Relaxed crystal structures

BiCuS2 (Pnma), relaxed in r2SCAN:
{"group": "Pnma", "cell": {"a": 6.221, "b": 3.912, "c": 14.463}, "sites": [["Bi", "4c", 0.237, 0.25, 0.0642], ["Cu", "4c", 0.7589, 0.75, 0.1714], ["S", "4c", 0.6419, 0.25, 0.0991], ["S", "4c", 0.1252, 0.75, 0.1807]]}

BiCuS2 (P-3m1), relaxed in r2SCAN:
{"group": "P-3m1", "cell": {"a": 3.971, "c": 26.065}, "sites": [["S", "1a", 0, 0, 0], ["Cu", "2d", "2/3", "1/3", 0.029], ["Cu", "2c", 0, 0, 0.0923], ["S", "2d", "2/3", "1/3", 0.1191], ["Bi", "2d", "1/3", "2/3", 0.1956], ["S", "2c", 0, 0, 0.251], ["S", "2d", "2/3", "1/3", 0.3713], ["Bi", "2d", "1/3", "2/3", 0.4273], ["S", "1b", 0, 0, 0.5]]}

Cu2HgS2 (C2), relaxed in r2SCAN:
{"group": "C2", "cell": {"a": 5.911, "b": 5.442, "c": 12.406, "beta": 98.69}, "sites": [["S", "2a", 0, 0.0009, 0], ["Cu", "4c", 0.3614, 0.1523, 0.0733], ["Cu", "4c", 0.8055, 0.1065, 0.1398], ["S", "4c", 0.0365, 0.4209, 0.2177], ["Hg", "4c", 0.0001, 0.703, 0.3608], ["S", "2b", 0, 0, 0.5]]}

Bi2Cu7S7 (P3m1), relaxed in r2SCAN:
{"group": "P3m1", "cell": {"a": 3.883, "c": 22.786}, "sites": [["S", "1a", 0, 0, 0], ["Cu", "1c", "2/3", "1/3", 0.039], ["Cu", "1a", 0, 0, 0.1128], ["S", "1c", "2/3", "1/3", 0.1396], ["Cu", "1b", "1/3", "2/3", 0.1809], ["S", "1b", "1/3", "2/3", 0.2803], ["Cu", "1c", "2/3", "1/3", 0.2856], ["Cu", "1b", "1/3", "2/3", 0.3825], ["S", "1a", 0, 0, 0.4153], ["Bi", "1c", "2/3", "1/3", 0.5025], ["S", "1b", "1/3", "2/3", 0.5688], ["S", "1a", 0, 0, 0.707], ["Bi", "1c", "2/3", "1/3", 0.7723], ["S", "1b", "1/3", "2/3", 0.8618], ["Cu", "1a", 0, 0, 0.8945], ["Cu", "1b", "1/3", "2/3", 0.9653]]}

Bi2Cu7S7 (R3m), relaxed in r2SCAN:
{"group": "R3m", "cell": {"a": 3.883, "c": 68.223}, "sites": [["S", "3a", 0, 0, 0], ["Cu", "3a", 0, 0, 0.6798], ["Cu", "3a", 0, 0, 0.0376], ["S", "3a", 0, 0, 0.7134], ["Cu", "3a", 0, 0, 0.3937], ["S", "3a", 0, 0, 0.4268], ["Cu", "3a", 0, 0, 0.0938], ["Cu", "3a", 0, 0, 0.4608], ["S", "3a", 0, 0, 0.805], ["Bi", "3a", 0, 0, 0.1675], ["S", "3a", 0, 0, 0.523], ["S", "3a", 0, 0, 0.9022], ["Bi", "3a", 0, 0, 0.5906], ["S", "3a", 0, 0, 0.2872], ["Cu", "3a", 0, 0, 0.9648], ["Cu", "3a", 0, 0, 0.3218]]}

Bi2Cu7S7 (Cm), relaxed in r2SCAN:
{"group": "Cm", "cell": {"a": 6.905, "b": 3.825, "c": 23.14, "beta": 97.52}, "sites": [["S", "2a", 0, 0, 0], ["Cu", "2a", 0.5574, 0, 0.0523], ["Cu", "2a", -0.0145, 0, 0.1244], ["S", "2a", 0.6817, 0, 0.1461], ["Cu", "2a", 0.2759, 0, 0.2005], ["S", "2a", 0.4262, 0, 0.2908], ["Cu", "2a", 0.0993, 0, 0.295], ["Cu", "2a", 0.3936, 0, 0.3891], ["S", "2a", 0.7547, 0, 0.423], ["Bi", "2a", 0.1016, 0, 0.5095], ["S", "2a", 0.4709, 0, 0.5748], ["Cu", "2a", 0.2904, 0, 0.9648], ["Cu", "2a", 0.9397, 0, 0.8983], ["S", "2a", 0.2719, 0, 0.8633], ["Bi", "2a", 0.5484, 0, 0.7755], ["S", "2a", 0.8576, 0, 0.7111]]}

Cu9Hg2S7 (C2), relaxed in r2SCAN:
{"group": "C2", "cell": {"a": 5.7, "b": 5.501, "c": 19.997, "beta": 84.14}, "sites": [["Cu", "2a", 0, 0, 0], ["S", "4c", 0.237, 0.2284, 0.0608], ["Cu", "4c", 0.9718, 1.0928, 0.1458], ["Cu", "4c", 0.5473, 1.0521, 0.1069], ["S", "4c", 0.6383, 0.2749, 0.1991], ["Cu", "4c", -0.0268, 0.4263, 0.2428], ["Cu", "4c", 0.3828, 0.3573, 0.2917], ["S", "4c", 0.5447, 0.6968, 0.3345], ["Hg", "4c", 0.4099, 0.994, 0.4197], ["S", "2b", 0, 0.8024, 0.5]]}

Cu2Hg2S3 (C2), relaxed in r2SCAN:
{"group": "C2", "cell": {"a": 5.886, "b": 5.485, "c": 19.115, "beta": 96.27}, "sites": [["S", "2a", 0, 0, 0], ["Cu", "4c", 0.355, 0.1542, 0.0472], ["Cu", "4c", 0.7932, 0.1038, 0.0905], ["S", "4c", 0.0147, 0.4195, 0.1399], ["Hg", "4c", 0.9601, 0.6925, 0.2333], ["S", "4c", 0.941, -0.0266, 0.3262], ["Hg", "4c", 0.9509, 0.6624, 0.4118], ["S", "2b", 0, 0.3602, 0.5]]}
